Relaxed point defects in In2Ga4S9 (P-4n2)

Each is one defect in a periodic cell, named by the atoms that it adds and removes. Nearby atoms may have rearranged, and its site needn't be the most stable one. Unless it was free, the lattice is the bulk crystal's, which may come from another functional.

Sb in place of one S atom (Ga16In8S35Sb, charge -1), relaxed in r2SCAN+rVV10:
60
Lattice="0 0 10.4999 11.4911 0 0 0 11.4911 0" pbc="T T T"
Sb -0.001 11.489 0.005
S 7.741 3.951 0.102
S 3.753 7.539 0.103
S 3.964 0.066 0.217
S 7.518 11.434 0.238
Ga 5.796 3.736 1.278
In 1.805 3.883 1.319
In 9.69 7.607 1.322
Ga 5.699 7.757 1.276
Ga 9.385 0.011 1.418
Ga 2.108 11.479 1.416
S 5.604 2.002 2.593
S 9.665 2.004 2.594
S 5.746 5.747 2.592
S 1.83 9.487 2.588
S 5.877 9.501 2.58
S 9.53 5.631 2.726
S 1.965 5.858 2.726
S 2.043 1.851 2.819
S 9.453 9.639 2.821
Ga 0.042 2.01 3.926
Ga 3.77 5.688 3.942
Ga 7.725 5.798 3.941
Ga 11.454 9.483 3.926
In 7.579 1.89 3.989
In 3.912 9.601 3.994
S 4.007 3.762 5.145
S 7.486 7.727 5.138
S 11.392 3.818 5.16
S 0.1 7.673 5.158
S 0 0.002 5.26
S 3.814 0.113 5.344
S 7.677 11.382 5.347
S 7.728 4.005 5.37
S 3.767 7.483 5.37
In 1.892 3.914 6.53
In 9.599 7.579 6.527
Ga 9.478 0.04 6.589
Ga 5.802 3.769 6.574
Ga 5.693 7.722 6.571
Ga 2.014 11.448 6.588
S 9.637 2.04 7.695
S 1.851 9.446 7.691
S 5.639 1.958 7.782
S 5.85 9.533 7.778
S 2 1.826 7.92
S 9.49 5.599 7.917
S 5.747 5.746 7.921
S 2.002 5.892 7.925
S 9.489 9.663 7.923
Ga 0.011 2.11 9.097
Ga 11.481 9.377 9.097
In 7.605 1.804 9.199
Ga 3.737 5.694 9.236
Ga 7.761 5.796 9.237
In 3.884 9.682 9.196
S 11.436 3.977 10.28
S 0.056 7.51 10.281
S 3.952 3.748 10.41
S 7.544 7.742 10.41

Sb in place of one S atom (Ga16In8S35Sb, charge +1), loosely relaxed in r2SCAN+rVV10:
60
Lattice="0 0 10.4999 11.4911 0 0 0 11.4911 0" pbc="T T T"
S 3.683 7.412 0.044
S 0.062 11.481 0.017
S 7.74 4.02 0.11
S 7.778 11.436 0.071
Sb 4.489 11.485 0.458
Ga 5.61 7.723 1.159
Ga 5.811 3.818 1.298
In 1.833 3.88 1.335
In 9.639 7.615 1.315
Ga 9.553 0.065 1.36
Ga 2.022 11.422 1.43
S 5.453 9.797 2.187
S 9.742 2.03 2.509
S 5.727 5.839 2.618
S 1.654 9.451 2.555
S 5.679 2.103 2.664
S 9.545 5.617 2.671
S 1.905 5.846 2.73
S 9.425 9.725 2.73
S 1.975 1.801 2.787
Ga 0.039 2.023 3.948
Ga 3.705 5.661 3.937
Ga 7.78 5.805 3.934
In 7.7 1.9 3.99
Ga 11.339 9.495 3.968
In 3.679 9.625 4.004
S 7.51 7.769 5.049
S 3.974 3.736 5.142
S 11.372 3.789 5.215
S 0.035 7.676 5.153
S 11.467 0.008 5.272
S 3.747 7.496 5.315
S 3.787 0.095 5.381
S 7.775 4.02 5.375
S 7.708 11.403 5.358
Ga 5.813 3.74 6.519
Ga 5.712 7.697 6.461
Ga 9.483 0.062 6.626
In 1.875 3.83 6.577
In 9.578 7.639 6.574
Ga 1.969 11.421 6.599
S 1.752 9.451 7.734
S 5.885 9.476 7.673
S 5.683 1.936 7.757
S 9.748 2.019 7.773
S 5.739 5.723 7.85
S 2.042 1.713 8.044
S 9.511 5.684 7.988
S 1.949 5.806 7.951
S 9.482 9.731 8.013
In 3.903 9.498 9.069
In 7.647 1.932 9.172
Ga 0.067 1.982 9.184
Ga 3.742 5.591 9.167
Ga 7.713 5.84 9.206
Ga 11.444 9.481 9.165
S 3.975 3.684 10.429
S 11.406 3.807 10.368
S 0.096 7.681 10.391
S 7.497 7.796 10.397

Sb in place of one S atom (Ga16In8S35Sb, charge +3), relaxed in r2SCAN+rVV10:
60
Lattice="0 0 10.4999 11.4911 0 0 0 11.4911 0" pbc="T T T"
S 7.829 4.019 0.121
S 3.576 7.372 0.073
S 7.632 11.47 0.181
S 4.245 10.948 0.711
Ga 5.499 7.667 1.205
In 1.894 3.829 1.321
Ga 5.857 3.759 1.256
Ga 9.454 0.093 1.412
In 9.427 7.65 1.393
Ga 2.077 11.356 1.609
S 5.322 9.828 2.132
S 9.767 2.072 2.535
S 5.705 2.077 2.624
S 5.757 5.818 2.601
S 1.691 9.34 2.617
S 9.584 5.673 2.728
S 1.962 5.808 2.726
S 2.138 1.789 2.844
S 9.395 9.697 2.8
Ga 0.11 2.031 3.909
Ga 3.76 5.615 3.934
Ga 7.771 5.818 3.947
In 7.715 1.992 3.97
Ga 11.352 9.482 3.989
In 3.65 9.543 4.142
S 4.076 3.713 5.126
S 11.439 3.823 5.146
S 7.411 7.801 5.065
S 0.029 0.016 5.247
S 0.051 7.667 5.215
S 7.732 11.451 5.271
S 3.859 0.087 5.354
S 7.854 4.099 5.44
S 3.766 7.42 5.375
In 9.496 7.9 6.408
Ga 9.5 0.219 6.522
Ga 5.877 3.731 6.535
In 1.945 3.849 6.486
Ga 5.68 7.74 6.574
Ga 2.036 11.482 6.579
S 1.831 9.421 7.637
S 9.728 2.154 7.704
S 5.72 1.94 7.762
S 5.835 9.572 7.762
S 2.052 5.841 7.864
S 5.837 5.751 7.9
S 9.387 9.858 7.909
S 2.109 1.796 7.957
S 9.784 6.174 8.37
Ga 11.384 9.42 8.906
Ga 0.105 2.061 9.074
In 3.858 9.388 9.106
In 7.683 1.864 9.172
Ga 3.759 5.534 9.171
Ga 7.656 5.887 9.381
S 10.946 7.24 9.773
S 11.483 3.865 10.337
S 4.024 3.642 10.392
S 7.371 7.887 10.424
Sb 0.11 11.392 10.499

Sb in place of one S atom (Ga16In8S35Sb, atomic moments summing to 0.5 μB), loosely relaxed in r2SCAN+rVV10:
60
Lattice="0 0 10.4999 11.4911 0 0 0 11.4911 0" pbc="T T T"
S 0.021 11.475 0.016
S 7.733 3.996 0.097
S 3.731 7.487 0.07
S 7.728 11.428 0.102
Sb 4.303 0.296 0.213
Ga 5.802 3.79 1.294
In 1.831 3.873 1.338
In 9.622 7.611 1.309
Ga 5.646 7.736 1.264
Ga 9.526 0.059 1.352
Ga 2.041 11.478 1.393
S 5.712 9.617 2.426
S 9.721 2.02 2.523
S 1.717 9.495 2.541
S 5.663 2.052 2.63
S 5.728 5.768 2.631
S 9.543 5.616 2.678
S 1.925 5.854 2.716
S 9.447 9.72 2.731
S 1.955 1.824 2.815
Ga 7.766 5.782 3.931
Ga 11.392 9.498 3.922
In 7.663 1.878 3.982
Ga 0.019 2.033 3.965
Ga 3.709 5.66 3.953
In 3.81 9.594 3.958
S 3.954 3.725 5.147
S 0.043 7.686 5.132
S 7.511 7.737 5.063
S 11.36 3.814 5.217
S 11.468 0.003 5.264
S 3.722 7.48 5.34
S 3.783 0.066 5.371
S 7.765 3.997 5.372
S 7.702 11.392 5.367
Ga 5.798 3.75 6.515
Ga 5.695 7.683 6.464
Ga 9.493 0.044 6.612
In 1.859 3.85 6.593
In 9.583 7.631 6.556
Ga 1.976 11.394 6.592
S 5.682 1.939 7.739
S 1.752 9.434 7.732
S 5.903 9.455 7.674
S 9.736 2.002 7.77
S 5.728 5.723 7.857
S 2.011 1.72 8.008
S 9.515 5.675 7.978
S 1.931 5.831 7.964
S 9.482 9.718 8.008
In 3.927 9.593 9.09
In 7.634 1.896 9.171
Ga 0.056 1.958 9.185
Ga 3.723 5.679 9.2
Ga 7.713 5.826 9.2
Ga 11.449 9.477 9.16
S 3.964 3.753 10.417
S 11.402 3.79 10.367
S 0.088 7.68 10.396
S 7.493 7.757 10.406

Sb in place of one S atom (Ga16In8S35Sb, charge +2, atomic moments summing to 0.6 μB), relaxed in r2SCAN+rVV10:
60
Lattice="0 0 10.4999 11.4911 0 0 0 11.4911 0" pbc="T T T"
S 7.793 4.011 0.118
S 3.608 7.385 0.079
S 7.642 11.462 0.176
S 4.243 10.958 0.708
Ga 5.566 7.667 1.161
Ga 5.837 3.765 1.257
In 1.849 3.856 1.33
In 9.585 7.633 1.332
Ga 9.469 0.072 1.411
Ga 2.067 11.386 1.605
S 5.337 9.833 2.114
S 9.743 2.06 2.542
S 5.686 2.07 2.616
S 5.749 5.828 2.595
S 1.691 9.376 2.622
S 9.571 5.67 2.727
S 1.948 5.831 2.738
S 9.399 9.675 2.783
S 2.114 1.816 2.854
Ga 0.077 2.021 3.921
Ga 3.761 5.647 3.929
Ga 7.767 5.838 3.942
In 7.69 1.977 3.979
Ga 11.336 9.485 3.995
In 3.664 9.567 4.125
S 4.055 3.736 5.118
S 11.411 3.825 5.144
S 7.433 7.815 5.064
S 0.062 7.686 5.219
S 0.011 0.019 5.261
S 7.716 11.444 5.3
S 3.848 0.107 5.353
S 7.812 4.091 5.416
S 3.776 7.45 5.369
Ga 5.85 3.751 6.542
In 1.924 3.883 6.473
In 9.516 7.75 6.482
Ga 2.024 0.004 6.584
Ga 9.486 0.15 6.572
Ga 5.703 7.736 6.564
S 9.705 2.125 7.701
S 1.836 9.455 7.66
S 5.697 1.957 7.774
S 5.848 9.566 7.766
S 2.086 1.832 7.941
S 5.782 5.751 7.897
S 2.029 5.866 7.859
S 9.43 9.782 7.928
S 9.619 5.891 8.127
Ga 11.419 9.384 9.01
Ga 0.082 2.109 9.076
In 3.864 9.396 9.101
In 7.667 1.872 9.185
Ga 3.734 5.548 9.169
Ga 7.696 5.846 9.285
S 11.249 7.358 10
S 11.464 3.928 10.317
S 3.987 3.662 10.409
S 7.444 7.83 10.41
Sb 0.117 11.449 10.482
